Relaxed structures: Fm-3m Cu(111) on P41212 TeO2(100)

13 cells of Cu(111) on 2 of TeO2(100), with [3-41] along [011]; the film is strained by +5.0% and −3.6% in the plane and −0.2% along its normal. The learned potential PET-MAD placed the film on the substrate, for up to three pairs of terminations. DFT then relaxed up to 6 Å on each side of the interface, with the rest of the substrate held and the rest of the film rigid, and the same atoms of each slab alone.

The interface (Cu78O64Te32), relaxed in r2SCAN+rVV10:
174
Lattice="4.7759 7.6001 0 -4.7759 7.6001 0 0 0 44.8" pbc="T T F"
Te -0.1 7.51 7.097
Te 4.676 7.51 7.097
O -1.594 6.397 7.272
O 3.181 6.397 7.272
O -0.716 1.507 7.835
O -0.716 9.107 7.835
O 1.652 4.142 8.068
O 1.652 11.742 8.068
O -3.892 6.99 8.656
O 0.884 6.99 8.656
Te -2.534 5.552 9.053
Te 2.242 5.553 9.053
Te -2.299 9.628 9.306
Te 2.477 9.628 9.306
O -1.153 3.411 9.89
O -1.153 11.011 9.89
O -1.657 8.184 10.396
O 3.119 8.184 10.396
O 0.723 5.252 10.489
O 0.723 12.852 10.489
O 1.242 2.409 10.951
O 1.242 10.009 10.951
Te 0.116 3.823 11.556
Te 0.116 11.423 11.556
Te -0.133 7.614 11.717
Te 4.643 7.615 11.717
O -1.259 6.19 12.266
O 3.517 6.19 12.266
O 1.731 4.289 12.817
O 1.731 11.889 12.817
O -0.657 1.411 12.894
O -0.657 9.011 12.894
O -3.62 7.111 13.393
O 1.155 7.111 13.393
Te -2.497 5.7 13.94
Te 2.279 5.7 13.94
Te -2.279 9.5 14.158
Te 2.497 9.5 14.158
O -1.155 3.311 14.706
O -1.155 10.911 14.706
O 0.657 5.211 15.205
O 0.656 12.811 15.205
O -1.731 8.089 15.282
O 3.044 8.089 15.282
O 1.233 2.389 15.781
O 1.233 9.989 15.781
Te 0.109 3.8 16.328
Te 0.109 11.4 16.328
Te -0.109 7.6 16.546
Te 4.667 7.6 16.546
O -1.233 6.189 17.094
O 3.543 6.189 17.094
O 1.731 4.289 17.593
O 1.731 11.889 17.593
O -0.657 1.411 17.67
O -0.657 9.011 17.67
O -3.62 7.111 18.169
O 1.155 7.111 18.169
Te -2.497 5.7 18.716
Te 2.279 5.7 18.716
Te -2.279 9.5 18.934
Te 2.497 9.5 18.934
O -1.155 3.311 19.482
O -1.155 10.911 19.482
O 0.657 5.211 19.981
O 0.656 12.811 19.981
O -1.731 8.089 20.058
O 3.044 8.089 20.058
O 1.249 2.39 20.598
O 1.242 9.986 20.6
Te 0.123 3.816 21.133
Te 0.124 11.418 21.135
Te -0.108 7.622 21.316
Te 4.683 7.619 21.286
O -1.078 6.118 21.919
O 3.722 6.111 21.92
O 1.731 4.373 22.401
O 1.736 11.972 22.379
O -0.733 1.302 22.488
O -0.735 8.883 22.578
O 1.436 7.313 22.744
O -3.371 7.333 22.784
Te -2.513 5.819 23.471
Te 2.311 5.818 23.473
Te 2.555 9.457 23.843
Te -2.189 9.55 23.882
O -0.798 3.231 23.986
O -0.824 10.925 24.07
O 0.527 5.681 24.565
O 0.549 13.203 24.574
O 3.069 8.249 25.143
O -1.744 8.457 25.303
O 1.681 10.652 25.444
O 1.567 3.236 25.498
Te -0.079 4.178 25.531
Te 0.068 11.731 25.691
Cu 2.922 7.772 27.181
Cu -2.177 8.82 27.289
Cu 2.122 10.1 27.534
Cu -0.039 1.865 27.621
Cu 1.855 3.584 27.637
Cu 1.103 5.967 27.637
Cu -4.053 7.152 27.588
Cu 0.368 8.286 27.592
Cu -1.486 6.535 27.667
Cu -1.157 13.04 27.663
Cu -0.809 4.214 27.84
Cu -0.456 10.573 27.845
Cu 1.429 12.46 27.811
Cu 1.595 7.459 29.548
Cu -3.564 8.623 29.542
Cu 4.075 6.904 29.576
Cu -1.056 8.073 29.583
Cu 3.336 9.224 29.566
Cu 0.41 3.332 29.71
Cu 2.224 5.079 29.665
Cu -0.317 5.716 29.707
Cu -2.892 6.301 29.702
Cu 0.819 9.769 29.683
Cu -1.856 10.359 29.725
Cu -2.211 3.93 29.753
Cu -0.019 12.127 29.771
Cu -0.263 0.75 31.625
Cu 0.121 7.197 31.649
Cu 1.54 2.484 31.725
Cu -1.011 3.073 31.718
Cu 0.822 4.838 31.714
Cu -1.744 5.426 31.722
Cu 2.668 6.588 31.654
Cu -2.467 7.774 31.675
Cu 1.959 8.924 31.682
Cu -0.635 9.513 31.697
Cu 1.178 11.26 31.742
Cu -1.414 11.843 31.747
Cu 0.445 13.618 31.696
Cu 0.143 2.187 33.752
Cu 1.98 3.941 33.752
Cu -0.591 4.525 33.752
Cu -3.163 5.11 33.752
Cu 1.246 6.279 33.752
Cu -1.326 6.864 33.752
Cu -3.898 7.449 33.752
Cu 3.082 8.033 33.752
Cu 0.511 8.618 33.752
Cu -2.061 9.202 33.752
Cu 2.348 10.372 33.752
Cu -0.224 10.956 33.752
Cu -0.959 13.295 33.752
Cu 0.567 3.632 35.777
Cu -2.005 4.217 35.777
Cu 2.404 5.386 35.777
Cu -0.168 5.971 35.777
Cu -2.739 6.556 35.777
Cu 4.241 7.14 35.777
Cu 1.669 7.725 35.777
Cu -0.902 8.309 35.777
Cu -3.474 8.894 35.777
Cu 3.506 9.479 35.777
Cu 0.934 10.063 35.777
Cu -1.637 10.648 35.777
Cu 0.2 12.402 35.777
Cu -0.109 0.982 37.792
Cu -0.844 3.321 37.792
Cu 0.993 5.074 37.792
Cu -1.578 5.659 37.792
Cu 2.83 6.828 37.792
Cu 0.258 7.413 37.792
Cu -2.313 7.997 37.792
Cu 2.095 9.167 37.792
Cu -0.476 9.751 37.792
Cu -3.048 10.336 37.792
Cu 1.361 11.505 37.792
Cu -1.211 12.09 37.792
Cu 0.626 13.844 37.792

The strained slab of Fm-3m Cu(111) alone (Cu78), relaxed in r2SCAN+rVV10:
78
Lattice="4.7759 7.6001 0 -4.7759 7.6001 0 0 0 24" pbc="T T F"
Cu -0.03 1.93 6.89
Cu 1.806 3.684 6.89
Cu -0.765 4.269 6.891
Cu 1.072 6.023 6.89
Cu -1.5 6.607 6.89
Cu -4.071 7.192 6.89
Cu 2.909 7.777 6.89
Cu 0.337 8.361 6.89
Cu -2.234 8.946 6.89
Cu 2.174 10.115 6.89
Cu -0.398 10.7 6.89
Cu 1.439 12.453 6.891
Cu -1.133 13.038 6.891
Cu 0.407 3.378 8.921
Cu -2.164 3.963 8.92
Cu 2.244 5.132 8.92
Cu -0.327 5.717 8.92
Cu -2.899 6.301 8.92
Cu 4.081 6.886 8.92
Cu 1.51 7.471 8.92
Cu -1.062 8.056 8.92
Cu -3.634 8.64 8.92
Cu 3.346 9.225 8.92
Cu 0.775 9.809 8.92
Cu -1.797 10.394 8.92
Cu 0.039 12.148 8.921
Cu -0.276 0.744 10.954
Cu 1.561 2.497 10.955
Cu -1.011 3.082 10.955
Cu 0.826 4.836 10.955
Cu -1.745 5.42 10.955
Cu 2.663 6.59 10.954
Cu 0.092 7.174 10.954
Cu -2.48 7.759 10.955
Cu 1.928 8.928 10.954
Cu -0.643 9.513 10.954
Cu 1.193 11.267 10.955
Cu -1.378 11.851 10.955
Cu 0.459 13.605 10.955
Cu 0.139 2.185 13.008
Cu 1.976 3.939 13.008
Cu -0.596 4.524 13.008
Cu -3.167 5.108 13.008
Cu 1.241 6.278 13.008
Cu -1.33 6.862 13.008
Cu -3.902 7.447 13.008
Cu 3.078 8.031 13.008
Cu 0.507 8.616 13.008
Cu -2.065 9.201 13.008
Cu 2.343 10.37 13.008
Cu -0.228 10.955 13.008
Cu -0.963 13.293 13.008
Cu 0.563 3.631 15.033
Cu -2.009 4.215 15.033
Cu 2.4 5.385 15.033
Cu -0.172 5.969 15.033
Cu -2.744 6.554 15.033
Cu 4.237 7.138 15.033
Cu 1.665 7.723 15.033
Cu -0.907 8.308 15.033
Cu -3.478 8.892 15.033
Cu 3.502 9.477 15.033
Cu 0.93 10.062 15.033
Cu -1.641 10.646 15.033
Cu 0.196 12.4 15.033
Cu -0.113 0.98 17.048
Cu -0.848 3.319 17.048
Cu 0.989 5.073 17.048
Cu -1.582 5.657 17.048
Cu 2.826 6.826 17.048
Cu 0.254 7.411 17.048
Cu -2.317 7.996 17.048
Cu 2.091 9.165 17.048
Cu -0.48 9.75 17.048
Cu -3.052 10.334 17.048
Cu 1.356 11.504 17.048
Cu -1.215 12.088 17.048
Cu 0.622 13.842 17.048
